Relaxed structures: P3m1 CuScS2(11-20) on F-43m ZnTe(110)

2 cells of CuScS2(11-20) on 3 of ZnTe(110), with [0001] along [001]; the film is strained by +1.7% and +0.1% in the plane and −0.4% along its normal. The learned potential PET-MAD placed the film on the substrate, for up to three pairs of terminations. DFT then relaxed up to 6 Å on each side of the interface, with the rest of the substrate held and the rest of the film rigid, and the same atoms of each slab alone.

The interface (24 Cu, 48 S, 24 Sc, 27 Te and 27 Zn atoms), relaxed in r2SCAN+rVV10:
150
Lattice="0 6.0853 0 -12.909 0 0 0 0 53.76" pbc="T T F"
Te -10.761 4.4 6.634
Te -6.458 4.4 6.634
Te -2.155 4.4 6.634
Zn -8.611 5.62 7.362
Zn -4.308 5.62 7.362
Zn -0.005 5.62 7.362
Zn -10.759 3.059 8.895
Zn -6.456 3.059 8.895
Zn -2.153 3.059 8.895
Te -8.609 1.528 8.999
Te -4.306 1.528 8.999
Te -0.003 1.528 8.999
Te -10.757 4.547 11.103
Te -6.454 4.547 11.103
Te -2.151 4.547 11.103
Zn -8.605 6.075 11.146
Zn -4.302 6.075 11.146
Zn 0.001 6.075 11.146
Te -8.606 1.521 13.269
Te -4.303 1.521 13.269
Te 0 1.521 13.269
Zn -10.758 3.043 13.269
Zn -6.455 3.043 13.269
Zn -2.151 3.043 13.269
Zn -8.606 0 15.42
Zn -4.303 0 15.42
Zn 0 0 15.42
Te -10.758 4.564 15.42
Te -6.455 4.564 15.42
Te -2.151 4.564 15.42
Te -8.606 1.521 17.572
Te -4.303 1.521 17.572
Te 0 1.521 17.572
Zn -10.758 3.043 17.572
Zn -6.455 3.043 17.572
Zn -2.151 3.043 17.572
Te -2.161 4.649 19.587
Te -10.697 4.559 19.734
Zn -12.853 6.038 19.652
Zn -4.369 0.018 19.752
Zn -8.563 0.072 19.819
Te -6.478 4.541 19.765
Zn -2.177 3.053 21.598
Te -0.013 1.511 21.749
Zn -10.727 2.932 21.802
Te -4.288 1.591 21.872
Zn -6.441 3.117 22.019
Te -8.572 1.511 22.093
Zn -0.045 5.582 23.33
Te -2.168 4.305 23.814
Zn -3.908 0.085 23.994
Te -6.287 4.94 23.974
Te -10.807 4.33 24.054
Zn -8.733 5.978 24.312
S -3.424 0.394 26.407
S -9.599 0.335 26.507
S -0.881 3.536 26.747
S -7.452 3.471 26.792
Sc -11.739 4.91 26.834
Sc -5.45 4.946 26.793
Cu -2.771 2.403 27.083
Cu -9.272 2.354 27.284
Sc -2.09 5.118 28.314
S -12.812 0.381 28.438
Sc -8.506 5.05 28.438
S -6.386 0.365 28.504
S -4.192 3.519 28.464
Cu -12.813 2.642 28.572
Cu -6.341 2.627 28.562
S -10.669 3.506 28.577
S -9.601 0.382 30.337
S -3.124 0.388 30.293
Cu -9.524 2.632 30.416
Cu -3.122 2.652 30.361
S -7.425 3.569 30.401
S -1.004 3.591 30.379
Sc -11.757 5.125 30.394
Sc -5.274 5.122 30.388
S -12.828 0.421 32.202
S -6.374 0.421 32.202
Cu -12.81 2.689 32.202
Cu -6.356 2.689 32.202
S -10.654 3.567 32.201
S -4.199 3.567 32.201
Sc -8.51 5.14 32.203
Sc -2.056 5.14 32.203
S -9.601 0.421 34.056
S -3.147 0.421 34.056
Cu -9.583 2.689 34.056
Cu -3.128 2.689 34.056
S -7.427 3.567 34.055
S -0.972 3.567 34.055
Sc -11.738 5.14 34.057
Sc -5.283 5.14 34.057
S -12.828 0.421 35.91
S -6.374 0.421 35.91
Cu -12.81 2.689 35.91
Cu -6.356 2.689 35.91
S -10.654 3.567 35.909
S -4.199 3.567 35.909
Sc -8.51 5.14 35.911
Sc -2.056 5.14 35.911
S -9.601 0.421 37.764
S -3.147 0.421 37.764
Cu -9.583 2.689 37.764
Cu -3.128 2.689 37.764
S -7.427 3.567 37.763
S -0.972 3.567 37.763
Sc -11.738 5.14 37.764
Sc -5.283 5.14 37.764
S -12.828 0.421 39.618
S -6.374 0.421 39.618
Cu -12.81 2.689 39.617
Cu -6.356 2.689 39.617
S -10.654 3.567 39.617
S -4.199 3.567 39.617
Sc -8.51 5.14 39.618
Sc -2.056 5.14 39.618
S -9.601 0.421 41.472
S -3.147 0.421 41.472
Cu -9.583 2.689 41.471
Cu -3.128 2.689 41.471
S -7.427 3.567 41.471
S -0.972 3.567 41.471
Sc -11.738 5.14 41.472
Sc -5.283 5.14 41.472
S -12.82 0.395 43.328
S -6.365 0.395 43.328
Cu -12.782 2.655 43.307
Cu -6.327 2.655 43.307
S -10.659 3.592 43.307
S -4.205 3.592 43.307
Sc -8.515 5.134 43.256
Sc -2.061 5.134 43.256
S -9.636 0.466 45.098
S -3.182 0.466 45.098
Cu -9.641 2.736 45.23
Cu -3.187 2.736 45.23
S -7.411 3.528 45.186
S -0.956 3.528 45.186
Sc -11.779 5.17 45.342
Sc -5.325 5.17 45.342
Cu -12.324 2.39 46.488
Cu -5.869 2.39 46.488
Sc -8.54 5.128 46.716
Sc -2.085 5.128 46.716
S -6.529 0.369 47.138
S -0.074 0.369 47.138
S -10.571 3.7 47.085
S -4.116 3.7 47.085

The strained slab of P3m1 CuScS2(11-20) alone (24 Cu, 48 S and 24 Sc atoms), relaxed in r2SCAN+rVV10:
96
Lattice="0 6.0853 0 -12.909 0 0 0 0 34.56" pbc="T T F"
S -9.755 0.375 6.998
S -3.299 0.375 6.997
S -7.345 3.699 7.034
S -0.891 3.698 7.034
Sc -11.766 5.117 7.403
Sc -5.311 5.118 7.403
Cu -9.082 2.403 7.624
Cu -2.63 2.404 7.623
Sc -8.55 5.171 8.79
Sc -2.096 5.171 8.79
Cu -12.855 2.73 8.871
Cu -6.403 2.73 8.871
S -10.634 3.529 8.935
S -4.18 3.529 8.935
S -12.849 0.465 9.02
S -6.395 0.465 9.021
S -9.588 0.401 10.793
S -3.133 0.401 10.793
Cu -9.547 2.663 10.814
Cu -3.092 2.663 10.814
S -7.424 3.589 10.803
S -0.97 3.589 10.803
Sc -11.731 5.123 10.868
Sc -5.276 5.123 10.868
S -12.822 0.421 12.646
S -6.368 0.421 12.646
Cu -12.804 2.689 12.645
Cu -6.349 2.689 12.645
S -10.648 3.568 12.645
S -4.193 3.568 12.645
Sc -8.504 5.141 12.646
Sc -2.05 5.141 12.646
S -9.595 0.421 14.5
S -3.14 0.421 14.5
Cu -9.577 2.689 14.499
Cu -3.122 2.689 14.499
S -7.421 3.568 14.499
S -0.966 3.568 14.499
Sc -11.731 5.141 14.5
Sc -5.277 5.141 14.5
S -12.822 0.421 16.354
S -6.368 0.421 16.354
Cu -12.804 2.689 16.353
Cu -6.349 2.689 16.353
S -10.648 3.568 16.353
S -4.193 3.568 16.353
Sc -8.504 5.141 16.354
Sc -2.05 5.141 16.354
S -9.595 0.421 18.207
S -3.14 0.421 18.207
Cu -9.577 2.689 18.207
Cu -3.122 2.689 18.207
S -7.421 3.568 18.207
S -0.966 3.568 18.207
Sc -11.731 5.141 18.208
Sc -5.277 5.141 18.208
S -12.822 0.421 20.061
S -6.368 0.421 20.061
Cu -12.804 2.689 20.061
Cu -6.349 2.689 20.061
S -10.648 3.568 20.061
S -4.193 3.568 20.061
Sc -8.504 5.141 20.062
Sc -2.05 5.141 20.062
S -9.595 0.421 21.915
S -3.14 0.421 21.915
Cu -9.577 2.689 21.915
Cu -3.122 2.689 21.915
S -7.421 3.568 21.914
S -0.966 3.568 21.914
Sc -11.731 5.141 21.916
Sc -5.277 5.141 21.916
Sc -8.509 5.135 23.699
Sc -2.054 5.135 23.699
S -12.814 0.396 23.771
S -6.359 0.396 23.771
Cu -12.775 2.655 23.75
Cu -6.321 2.655 23.75
S -10.653 3.593 23.75
S -4.198 3.593 23.75
S -9.63 0.467 25.541
S -3.176 0.467 25.541
S -7.405 3.529 25.63
S -0.95 3.529 25.63
Cu -9.635 2.737 25.673
Cu -3.18 2.737 25.673
Sc -11.773 5.171 25.786
Sc -5.319 5.171 25.786
Cu -12.318 2.391 26.932
Cu -5.863 2.391 26.932
Sc -8.534 5.128 27.159
Sc -2.079 5.128 27.159
S -10.564 3.701 27.528
S -4.11 3.701 27.528
S -6.522 0.37 27.581
S -0.068 0.37 27.581
